Relaxed structures: P42/n Nb3Si(110) on Pm-3m ScAl3(111)

2 cells of Nb3Si(110) on 5 of ScAl3(111), with [001] along [1-21]; the film is strained by −0.1% and −3.8% in the plane and +1.7% along its normal. The learned potential PET-MAD placed the film on the substrate, for up to three pairs of terminations. DFT then relaxed up to 6 Å on each side of the interface, with the rest of the substrate held and the rest of the film rigid, and the same atoms of each slab alone.

The interface (75 Al, 96 Nb, 25 Sc and 32 Si atoms), relaxed in r2SCAN+rVV10:
228
Lattice="0 9.9926 0 -14.423 -4.9963 0 0 0 38.4" pbc="T T F"
Al -12.965 -4.149 6.894
Al -11.54 -1.688 6.896
Al -5.771 -1.688 6.896
Al -13.001 0.847 6.896
Al -10.08 0.848 6.894
Al -7.231 0.847 6.896
Al -4.311 0.848 6.894
Al -1.462 0.847 6.896
Al -8.656 3.308 6.896
Al -2.887 3.308 6.896
Al -10.116 5.843 6.896
Al -7.195 5.844 6.894
Al -4.347 5.843 6.896
Al -1.426 5.844 6.894
Al -0.002 8.304 6.896
Sc -8.659 -1.661 6.981
Sc -11.543 3.335 6.981
Sc -5.774 3.335 6.981
Sc -0.005 3.335 6.981
Sc -2.889 8.331 6.981
Al -12.972 -2.502 9.297
Al -10.109 -2.502 9.296
Al -8.657 0.013 9.295
Al -2.888 0.013 9.295
Al -12.994 2.494 9.296
Al -10.088 2.494 9.297
Al -7.224 2.494 9.296
Al -4.318 2.494 9.297
Al -1.455 2.494 9.296
Al -11.541 5.01 9.295
Al -5.772 5.01 9.295
Al -0.003 5.01 9.295
Al -7.203 7.49 9.297
Al -4.34 7.49 9.296
Al -1.434 7.49 9.297
Sc -11.541 0.001 9.359
Sc -5.772 0.001 9.359
Sc -0.003 0.001 9.359
Sc -8.657 4.997 9.359
Sc -2.888 4.997 9.359
Sc -11.538 -3.331 11.676
Al -12.981 -0.833 11.676
Al -10.096 -0.833 11.676
Al -7.212 -0.833 11.676
Al -4.327 -0.833 11.676
Al -11.538 1.665 11.676
Sc -8.654 1.665 11.676
Al -5.769 1.665 11.676
Sc -2.885 1.665 11.676
Al 0 1.665 11.676
Al -12.981 4.164 11.676
Al -10.096 4.164 11.676
Al -7.212 4.164 11.676
Al -4.327 4.164 11.676
Al -1.442 4.164 11.676
Al -8.654 6.662 11.676
Sc -5.769 6.662 11.676
Al -2.885 6.662 11.676
Sc 0 6.662 11.676
Al -1.442 9.16 11.676
Al -12.971 -4.175 14.023
Sc -14.416 -1.682 14.021
Sc -8.663 -1.668 14.043
Al -10.089 0.834 14.047
Al -1.466 0.845 14.021
Al -14.417 3.284 14.03
Sc -11.548 3.309 14.044
Al -8.663 3.298 14.037
Al -2.893 3.348 14.034
Sc -5.776 3.362 14.04
Al -10.111 5.819 14.011
Al -1.43 5.828 14.03
Al -7.178 5.861 14.02
Al -11.539 -1.721 14.054
Al -5.761 -1.643 14.061
Al -12.989 0.822 14.061
Al -7.211 0.849 14.059
Al -4.317 0.861 14.083
Al -4.35 5.866 14.082
Sc -2.872 8.333 14.051
Sc -8.606 5.036 16.269
Sc -2.889 5.033 16.349
Sc -0.027 9.97 16.279
Al -12.937 -2.606 16.44
Al -10.184 -2.619 16.41
Sc -11.52 -0.118 16.352
Al -14.383 -0.011 16.427
Sc -5.751 0.031 16.439
Al -8.653 0.125 16.397
Al -2.892 0.125 16.435
Al -7.248 2.501 16.433
Al -4.278 2.506 16.436
Al -1.492 2.501 16.418
Al -11.556 4.909 16.431
Al -7.151 7.5 16.413
Al -1.362 7.452 16.443
Al -12.921 2.487 16.535
Al -10.156 2.526 16.52
Al -4.386 7.477 16.473
Al -5.747 5.109 16.555
Nb -8.74 -1.616 18.549
Nb -2.927 8.398 18.637
Nb -14.369 -1.755 18.703
Nb -1.401 0.824 18.725
Nb -5.708 3.303 18.718
Nb -8.657 3.391 18.728
Nb -10.223 5.715 18.727
Nb -1.311 5.778 18.734
Nb -12.854 -4.233 18.813
Nb -12.853 0.824 18.809
Nb -10.208 0.788 18.753
Nb -14.383 3.273 18.826
Nb -2.965 3.341 18.761
Nb -7.288 5.956 18.844
Nb -5.734 -1.689 18.853
Nb -7.306 0.899 18.873
Nb -4.287 5.861 19.587
Nb -11.509 -1.755 19.695
Nb -4.296 0.862 19.681
Nb -11.489 3.248 19.793
Si -9.321 -2.913 20.709
Si -2.187 2.006 20.829
Si -9.342 2.077 20.794
Si -2.203 7.021 20.758
Si -13.503 -0.568 20.915
Si -6.246 4.72 20.914
Si -6.236 -0.25 21.002
Si -13.473 4.428 21.001
Nb -1.684 -0.478 21.219
Nb -8.872 -0.435 21.213
Nb -1.692 4.526 21.226
Nb -8.878 4.587 21.242
Nb -14.04 -3.017 21.359
Nb -14.05 1.971 21.368
Nb -6.808 2.199 21.383
Nb -6.804 7.179 21.366
Nb -11.433 0.782 21.641
Nb -4.231 3.342 21.614
Nb -11.42 5.803 21.637
Nb -4.212 8.34 21.623
Nb -4.397 5.793 22.945
Nb -11.625 -1.649 22.963
Nb -4.396 0.799 22.962
Nb -11.625 3.352 22.983
Nb -9.012 -2.837 23.327
Nb -1.799 6.977 23.338
Nb -14.129 -0.335 23.429
Nb -1.801 1.979 23.365
Nb -9.014 2.153 23.357
Nb -6.907 4.491 23.431
Nb -6.926 -0.506 23.465
Nb -14.142 4.666 23.466
Si -2.327 -0.541 23.681
Si -9.543 -0.321 23.684
Si -2.327 4.455 23.681
Si -9.543 4.675 23.684
Si -6.572 1.972 24.046
Si -6.572 6.968 24.046
Si -13.795 -2.805 24.051
Si -13.795 2.191 24.051
Nb -11.566 0.954 24.688
Nb -4.35 3.195 24.692
Nb -11.566 5.95 24.688
Nb -4.35 8.191 24.692
Nb -10.186 -1.544 25.937
Nb -2.969 0.7 25.933
Nb -8.57 0.873 25.855
Nb -1.362 3.272 25.858
Nb -10.186 3.452 25.937
Nb -2.969 5.697 25.933
Nb -8.57 5.869 25.855
Nb -1.362 8.268 25.858
Nb -12.798 -1.544 26.096
Nb -5.583 0.695 26.094
Nb -12.798 3.453 26.096
Nb -5.583 5.692 26.094
Nb -14.409 -4.121 26.175
Nb -7.196 -1.722 26.175
Nb -14.409 0.876 26.175
Nb -7.196 3.274 26.175
Nb -11.417 0.967 27.28
Nb -4.204 3.18 27.28
Nb -11.417 5.964 27.28
Nb -4.204 8.176 27.28
Si -9.167 -2.81 27.994
Si -1.956 1.962 27.998
Si -9.167 2.186 27.994
Si -1.956 6.958 27.998
Si -6.228 -0.56 28.334
Si -13.442 -0.285 28.333
Si -6.228 4.436 28.334
Si -13.442 4.711 28.333
Nb -8.803 -0.33 28.549
Nb -8.803 4.667 28.549
Nb -1.593 -0.519 28.556
Nb -1.593 4.477 28.556
Nb -13.937 -2.823 28.827
Nb -6.726 1.976 28.826
Nb -13.937 2.174 28.827
Nb -6.726 6.972 28.826
Nb -11.303 -1.573 28.861
Nb -4.092 0.723 28.862
Nb -11.303 3.423 28.861
Nb -4.092 5.72 28.862
Nb -11.647 0.798 30.204
Nb -4.435 3.346 30.205
Nb -11.647 5.794 30.204
Nb -4.435 8.342 30.205
Nb -9.008 -2.787 30.635
Nb -1.798 1.94 30.64
Nb -9.008 2.209 30.635
Nb -1.798 6.936 30.64
Nb -14.139 -0.63 30.813
Nb -6.926 -0.219 30.813
Nb -14.139 4.366 30.813
Nb -6.926 4.777 30.813
Si -2.322 -0.542 31.144
Si -9.533 -0.305 31.135
Si -2.322 4.454 31.144
Si -9.533 4.691 31.135
Si -13.818 -3.175 31.532
Si -13.818 1.821 31.532
Si -6.608 2.326 31.531
Si -6.608 7.322 31.531
Nb -11.625 -1.858 31.566
Nb -4.414 1.01 31.569
Nb -11.625 3.138 31.566
Nb -4.414 6.006 31.569

The strained slab of P42/n Nb3Si(110) alone (96 Nb and 32 Si atoms), relaxed in r2SCAN+rVV10:
128
Lattice="0 9.9926 0 -14.423 -4.9963 0 0 0 25.92" pbc="T T F"
Nb -12.717 -4.205 6.635
Nb -8.282 -1.585 6.641
Nb -5.515 -1.649 6.641
Nb -12.718 0.79 6.634
Nb -10.272 0.783 6.571
Nb -5.513 3.349 6.644
Nb -8.282 3.414 6.639
Nb -3.08 3.38 6.578
Nb -10.277 5.78 6.575
Nb -3.076 8.38 6.576
Nb -1.044 0.738 6.651
Nb -7.413 0.924 6.719
Nb -0.216 3.218 6.718
Nb -1.041 5.734 6.651
Nb -7.415 5.918 6.719
Nb -0.213 8.216 6.718
Nb -11.485 -1.709 7.554
Nb -4.271 0.866 7.553
Nb -11.488 3.283 7.557
Nb -4.272 5.866 7.551
Si -9.357 -2.908 8.574
Si -9.356 2.088 8.572
Si -2.15 2.064 8.573
Si -2.149 7.061 8.571
Si -13.517 -0.512 8.727
Si -6.299 -0.329 8.735
Si -13.516 4.484 8.729
Si -6.298 4.669 8.736
Nb -8.926 -0.414 9.073
Nb -1.718 -0.429 9.069
Nb -8.926 4.581 9.073
Nb -1.718 4.567 9.069
Nb -14.032 -2.991 9.206
Nb -14.032 2.006 9.208
Nb -6.822 2.149 9.201
Nb -6.824 7.145 9.202
Nb -11.444 0.816 9.516
Nb -4.236 3.332 9.526
Nb -11.444 5.813 9.518
Nb -4.237 8.327 9.526
Nb -11.645 -1.629 10.817
Nb -4.431 0.785 10.822
Nb -11.646 3.367 10.819
Nb -4.431 5.782 10.823
Nb -9.021 -2.829 11.171
Nb -1.81 1.981 11.171
Nb -9.022 2.167 11.169
Nb -1.81 6.977 11.171
Nb -6.94 -0.494 11.261
Nb -14.15 -0.337 11.26
Nb -6.94 4.503 11.261
Nb -14.15 4.66 11.261
Si -2.343 -0.536 11.522
Si -9.559 -0.316 11.525
Si -2.343 4.46 11.522
Si -9.559 4.68 11.525
Si -13.811 -2.8 11.892
Si -6.588 1.977 11.887
Si -13.811 2.196 11.892
Si -6.588 6.973 11.887
Nb -11.582 0.959 12.53
Nb -4.366 3.2 12.533
Nb -11.582 5.955 12.53
Nb -4.366 8.196 12.533
Nb -8.586 0.878 13.697
Nb -1.378 3.277 13.699
Nb -8.586 5.874 13.697
Nb -1.378 8.273 13.699
Nb -10.202 -1.539 13.778
Nb -2.985 0.705 13.774
Nb -10.202 3.457 13.778
Nb -2.985 5.702 13.774
Nb -12.814 -1.539 13.938
Nb -5.599 0.701 13.935
Nb -12.814 3.458 13.938
Nb -5.599 5.697 13.935
Nb -7.212 -1.717 14.016
Nb -0.002 0.881 14.016
Nb -7.212 3.279 14.016
Nb -0.002 5.877 14.016
Nb -11.433 0.972 15.121
Nb -4.22 3.185 15.122
Nb -11.433 5.969 15.121
Nb -4.22 8.181 15.122
Si -9.183 -2.805 15.835
Si -1.972 1.967 15.84
Si -9.183 2.192 15.835
Si -1.972 6.963 15.84
Si -6.244 -0.555 16.175
Si -13.458 -0.28 16.174
Si -6.244 4.441 16.175
Si -13.458 4.716 16.174
Nb -1.609 -0.514 16.397
Nb -8.819 -0.325 16.39
Nb -1.609 4.482 16.397
Nb -8.819 4.672 16.39
Nb -13.953 -2.818 16.669
Nb -11.319 -1.568 16.702
Nb -4.108 0.728 16.704
Nb -6.742 1.981 16.667
Nb -13.953 2.179 16.669
Nb -11.319 3.428 16.702
Nb -4.108 5.725 16.704
Nb -6.742 6.977 16.667
Nb -11.663 0.803 18.045
Nb -4.451 3.351 18.046
Nb -11.663 5.799 18.045
Nb -4.451 8.347 18.046
Nb -9.024 -2.782 18.476
Nb -1.814 1.945 18.481
Nb -9.024 2.214 18.476
Nb -1.814 6.941 18.481
Nb -14.155 -0.625 18.654
Nb -6.942 -0.214 18.655
Nb -14.155 4.371 18.654
Nb -6.942 4.782 18.655
Si -2.338 -0.537 18.985
Si -9.549 -0.3 18.977
Si -2.338 4.459 18.985
Si -9.549 4.696 18.977
Si -13.834 -3.17 19.373
Nb -11.641 -1.853 19.407
Nb -4.43 1.015 19.411
Si -13.834 1.826 19.373
Si -6.624 2.331 19.372
Nb -11.641 3.143 19.407
Nb -4.43 6.011 19.411
Si -6.624 7.327 19.372

The interface (75 Al, 96 Nb, 25 Sc and 32 Si atoms), relaxed in r2SCAN+rVV10:
228
Lattice="0 9.9926 0 -14.423 -4.9963 0 0 0 38.4" pbc="T T F"
Al -12.965 -4.149 6.936
Al -11.54 -1.688 6.938
Al -5.771 -1.688 6.938
Al -13.001 0.847 6.938
Al -10.08 0.848 6.936
Al -7.231 0.847 6.938
Al -4.311 0.848 6.936
Al -1.462 0.847 6.938
Al -8.656 3.308 6.938
Al -2.887 3.308 6.938
Al -10.116 5.843 6.938
Al -7.195 5.844 6.936
Al -4.347 5.843 6.938
Al -1.426 5.844 6.936
Al -0.002 8.304 6.938
Sc -8.659 -1.661 7.023
Sc -11.543 3.335 7.023
Sc -5.774 3.335 7.023
Sc -0.005 3.335 7.023
Sc -2.889 8.331 7.023
Al -12.972 -2.502 9.339
Al -10.109 -2.502 9.338
Al -8.657 0.013 9.337
Al -2.888 0.013 9.337
Al -12.994 2.494 9.338
Al -10.088 2.494 9.339
Al -7.224 2.494 9.338
Al -4.318 2.494 9.339
Al -1.455 2.494 9.338
Al -11.541 5.01 9.337
Al -5.772 5.01 9.337
Al -0.003 5.01 9.337
Al -7.203 7.49 9.339
Al -4.34 7.49 9.338
Al -1.434 7.49 9.339
Sc -11.541 0.001 9.401
Sc -5.772 0.001 9.401
Sc -0.003 0.001 9.401
Sc -8.657 4.997 9.401
Sc -2.888 4.997 9.401
Sc -11.538 -3.331 11.718
Al -12.981 -0.833 11.718
Al -10.096 -0.833 11.718
Al -7.212 -0.833 11.718
Al -4.327 -0.833 11.718
Al -11.538 1.665 11.718
Sc -8.654 1.665 11.718
Al -5.769 1.665 11.718
Sc -2.885 1.665 11.718
Al 0 1.665 11.718
Al -12.981 4.164 11.718
Al -10.096 4.164 11.718
Al -7.212 4.164 11.718
Al -4.327 4.164 11.718
Al -1.442 4.164 11.718
Al -8.654 6.662 11.718
Sc -5.769 6.662 11.718
Al -2.885 6.662 11.718
Sc 0 6.662 11.718
Al -1.442 9.16 11.718
Al -12.968 -4.129 14.036
Al -1.455 0.862 14.05
Sc -5.775 3.315 14.048
Al -11.535 -1.675 14.082
Sc -8.67 -1.723 14.126
Al -5.781 -1.69 14.075
Sc -14.418 -1.635 14.068
Al -10.087 0.804 14.067
Al -7.22 0.804 14.124
Al -4.339 0.839 14.088
Al -12.987 0.893 14.076
Sc -11.516 3.339 14.146
Al -8.643 3.264 14.063
Al -2.889 3.381 14.083
Al -10.109 5.815 14.055
Al -7.18 5.812 14.069
Al -4.284 5.792 14.08
Al -1.444 5.872 14.136
Sc -2.908 8.374 14.104
Al -0.009 8.369 14.075
Al -1.55 2.517 16.312
Sc -8.627 4.976 16.315
Al -4.384 7.289 16.326
Sc -14.404 -4.821 16.369
Al -12.953 -2.434 16.375
Sc -11.583 0.037 16.384
Al -14.36 0.234 16.422
Al -4.377 2.416 16.424
Al -1.346 7.573 16.391
Sc -5.674 -0.186 16.46
Al -8.653 0.047 16.469
Al -13.007 2.653 16.518
Al -5.789 4.824 16.459
Al -11.544 5.086 16.465
Al -7.14 7.404 16.459
Al -7.137 2.384 16.554
Sc -2.833 4.991 16.756
Al -10.057 -2.443 17.308
Al -2.781 0.016 17.253
Al -10.1 2.544 17.307
Nb -0.241 3.575 18.555
Nb -2.939 7.528 18.625
Nb -2.875 2.463 18.679
Nb -5.505 6.352 18.677
Nb -12.565 -3.668 18.793
Nb -7.544 -1.041 18.786
Nb -10.081 0.098 18.814
Nb -7.532 3.932 18.814
Nb -10.118 5.071 18.8
Si -0.86 6.049 18.822
Nb -0.311 8.586 18.803
Nb -12.669 1.333 18.904
Nb -5.441 1.334 18.9
Si -0.717 1.091 19.038
Si -8.044 6.457 18.961
Si -7.98 1.469 19.081
Si -5.008 3.847 19.189
Si -5.087 -1.204 19.369
Si -12.266 -1.136 19.35
Si -12.288 3.842 19.391
Nb -2.847 4.966 20.043
Nb -2.835 -0.038 20.121
Nb -10.063 -2.356 20.172
Nb -10.063 2.625 20.166
Nb -7.065 -2.369 21.242
Nb -14.304 -0.055 21.164
Nb -1.466 2.407 21.319
Nb -7.037 2.653 21.289
Nb -14.243 4.983 21.274
Nb -1.416 7.369 21.288
Nb -8.668 0.227 21.396
Nb -8.657 5.213 21.381
Nb -4.088 7.436 21.445
Nb -12.905 -2.421 21.533
Nb -11.346 0.132 21.533
Nb -4.104 2.5 21.456
Nb -5.669 5.05 21.503
Nb -11.301 5.152 21.503
Nb -5.678 0.023 21.569
Nb -12.884 2.58 21.579
Nb -2.687 -0.074 22.737
Nb -2.684 4.934 22.721
Nb -9.9 -2.303 22.768
Nb -9.895 2.69 22.784
Si -7.671 -1.084 23.386
Si -0.459 3.69 23.354
Si -7.671 3.92 23.398
Si -0.471 8.671 23.369
Si -11.924 -3.57 23.744
Si -4.702 1.206 23.745
Si -11.924 1.426 23.744
Si -4.702 6.202 23.745
Nb -0.112 1.222 23.938
Nb -7.324 1.381 23.932
Nb -0.112 6.219 23.938
Nb -7.324 6.378 23.932
Nb -5.233 -1.263 24.129
Nb -12.444 -1.099 24.128
Nb -5.233 3.733 24.129
Nb -12.444 3.897 24.128
Nb -9.819 0.113 24.373
Nb -2.606 2.512 24.378
Nb -9.819 5.109 24.373
Nb -2.606 7.508 24.378
Nb -10.123 -2.494 25.784
Nb -2.915 0.11 25.785
Nb -10.123 2.502 25.784
Nb -2.915 5.107 25.785
Nb -7.498 -1.281 26.026
Nb -7.498 3.715 26.026
Nb -0.29 3.881 26.033
Nb -0.29 8.877 26.033
Nb -12.615 -3.764 26.225
Nb -12.615 1.232 26.225
Nb -5.409 1.397 26.222
Nb -5.409 6.393 26.222
Si -8.019 1.191 26.414
Si -0.812 1.411 26.416
Si -8.019 6.188 26.414
Si -0.812 6.407 26.416
Si -12.265 -1.292 26.778
Si -5.065 -1.073 26.783
Si -12.265 3.704 26.778
Si -5.065 3.924 26.783
Nb -10.041 -0.071 27.41
Nb -2.835 2.687 27.408
Nb -10.041 4.925 27.41
Nb -2.835 7.683 27.408
Nb -14.284 -2.404 28.562
Nb -7.071 0.019 28.562
Nb -14.284 2.592 28.562
Nb -7.071 5.015 28.562
Nb -8.65 -2.535 28.655
Nb -1.44 0.15 28.657
Nb -8.65 2.461 28.655
Nb -1.44 5.146 28.657
Nb -11.283 -2.599 28.848
Nb -4.071 0.222 28.85
Nb -11.283 2.397 28.848
Nb -4.071 5.218 28.85
Nb -12.86 -0.015 28.927
Nb -5.648 2.627 28.929
Nb -12.86 4.981 28.927
Nb -5.648 7.623 28.929
Nb -9.869 -0.042 30.126
Nb -2.661 2.654 30.126
Nb -9.869 4.954 30.126
Nb -2.661 7.651 30.126
Si -7.611 -1.288 30.729
Si -7.611 3.709 30.729
Si -0.401 3.9 30.729
Si -0.401 8.896 30.729
Nb -7.294 1.224 31.108
Nb -0.077 1.39 31.102
Nb -7.294 6.221 31.108
Nb -0.077 6.386 31.102
Si -11.915 -3.832 31.285
Nb -12.329 -1.324 31.276
Nb -5.118 -1.059 31.276
Si -11.915 1.165 31.285
Si -4.708 1.45 31.292
Nb -12.329 3.673 31.276
Nb -5.118 3.937 31.276
Si -4.708 6.446 31.292
Nb -9.733 -2.511 31.511
Nb -2.519 0.134 31.51
Nb -9.733 2.485 31.511
Nb -2.519 5.13 31.51

The strained slab of P42/n Nb3Si(110) alone (96 Nb and 32 Si atoms), relaxed in r2SCAN+rVV10:
128
Lattice="0 9.9926 0 -14.423 -4.9963 0 0 0 25.92" pbc="T T F"
Nb -10.185 0.147 6.552
Nb -2.97 2.48 6.554
Nb -10.185 5.143 6.552
Nb -2.97 7.476 6.554
Si -0.829 1.118 6.734
Si -8.042 1.503 6.736
Si -0.829 6.114 6.734
Si -8.042 6.499 6.735
Nb -7.61 -1.014 6.781
Nb -0.397 3.634 6.781
Nb -7.61 3.983 6.781
Nb -0.397 8.63 6.781
Nb -12.687 -3.591 6.964
Nb -5.478 1.213 6.965
Nb -12.687 1.405 6.965
Nb -5.478 6.21 6.966
Si -5.105 -1.287 7.244
Si -12.316 -1.091 7.241
Si -5.105 3.709 7.245
Si -12.316 3.906 7.242
Nb -10.084 -2.324 7.912
Nb -2.875 -0.049 7.908
Nb -10.084 2.673 7.912
Nb -2.875 4.948 7.908
Nb -7.105 -2.348 9.112
Nb -14.319 -0.031 9.117
Nb -7.105 2.648 9.112
Nb -14.319 4.966 9.117
Nb -8.669 0.249 9.179
Nb -1.456 2.369 9.182
Nb -8.668 5.245 9.179
Nb -1.456 7.366 9.182
Nb -11.304 0.164 9.377
Nb -4.088 2.461 9.379
Nb -11.304 5.161 9.377
Nb -4.088 7.457 9.379
Nb -12.881 -2.388 9.453
Nb -5.668 0.015 9.453
Nb -12.881 2.608 9.453
Nb -5.668 5.011 9.453
Nb -9.907 -2.303 10.632
Nb -2.693 -0.073 10.631
Nb -9.907 2.693 10.632
Nb -2.693 4.923 10.631
Si -7.691 -1.064 11.24
Si -0.477 3.675 11.242
Si -7.691 3.932 11.24
Si -0.477 8.671 11.242
Si -11.932 -3.569 11.625
Si -4.71 1.207 11.626
Si -11.932 1.427 11.625
Si -4.71 6.203 11.626
Nb -0.12 1.223 11.819
Nb -7.332 1.382 11.813
Nb -0.12 6.22 11.819
Nb -7.332 6.379 11.813
Nb -5.24 -1.262 12.01
Nb -12.452 -1.098 12.009
Nb -5.24 3.734 12.01
Nb -12.452 3.898 12.009
Nb -9.827 0.114 12.254
Nb -2.613 2.513 12.259
Nb -9.827 5.11 12.254
Nb -2.613 7.509 12.259
Nb -10.13 -2.493 13.665
Nb -2.922 0.111 13.666
Nb -10.13 2.503 13.665
Nb -2.922 5.108 13.666
Nb -7.505 -1.28 13.907
Nb -7.505 3.716 13.907
Nb -0.297 3.882 13.914
Nb -0.297 8.878 13.914
Nb -12.622 -3.763 14.106
Nb -12.622 1.233 14.106
Nb -5.416 1.398 14.103
Nb -5.416 6.394 14.103
Si -8.027 1.192 14.295
Si -0.819 1.412 14.297
Si -8.027 6.188 14.295
Si -0.819 6.408 14.297
Si -12.272 -1.291 14.659
Si -5.072 -1.072 14.664
Si -12.272 3.705 14.659
Si -5.072 3.925 14.664
Nb -10.048 -0.07 15.291
Nb -2.842 2.688 15.289
Nb -10.048 4.926 15.291
Nb -2.842 7.684 15.289
Nb -14.292 -2.404 16.443
Nb -7.078 0.019 16.443
Nb -14.292 2.593 16.443
Nb -7.078 5.016 16.443
Nb -8.658 -2.534 16.536
Nb -1.448 0.151 16.538
Nb -8.658 2.462 16.536
Nb -1.448 5.147 16.538
Nb -11.29 -2.599 16.729
Nb -4.079 0.223 16.731
Nb -11.29 2.398 16.729
Nb -4.079 5.219 16.731
Nb -12.867 -0.014 16.808
Nb -5.656 2.628 16.81
Nb -12.867 4.982 16.808
Nb -5.656 7.624 16.81
Nb -9.876 -0.041 18.007
Nb -2.669 2.655 18.007
Nb -9.876 4.955 18.007
Nb -2.669 7.652 18.007
Si -7.618 -1.287 18.61
Si -7.618 3.71 18.61
Si -0.408 3.901 18.61
Si -0.408 8.897 18.61
Nb -7.302 1.225 18.989
Nb -0.085 1.391 18.983
Nb -7.302 6.221 18.989
Nb -0.085 6.387 18.983
Si -11.923 -3.831 19.166
Nb -12.337 -1.323 19.157
Nb -5.126 -1.058 19.157
Si -11.923 1.165 19.166
Si -4.716 1.45 19.173
Nb -12.337 3.674 19.157
Nb -5.126 3.938 19.157
Si -4.716 6.447 19.173
Nb -9.74 -2.51 19.392
Nb -2.527 0.135 19.391
Nb -9.74 2.486 19.392
Nb -2.527 5.131 19.391
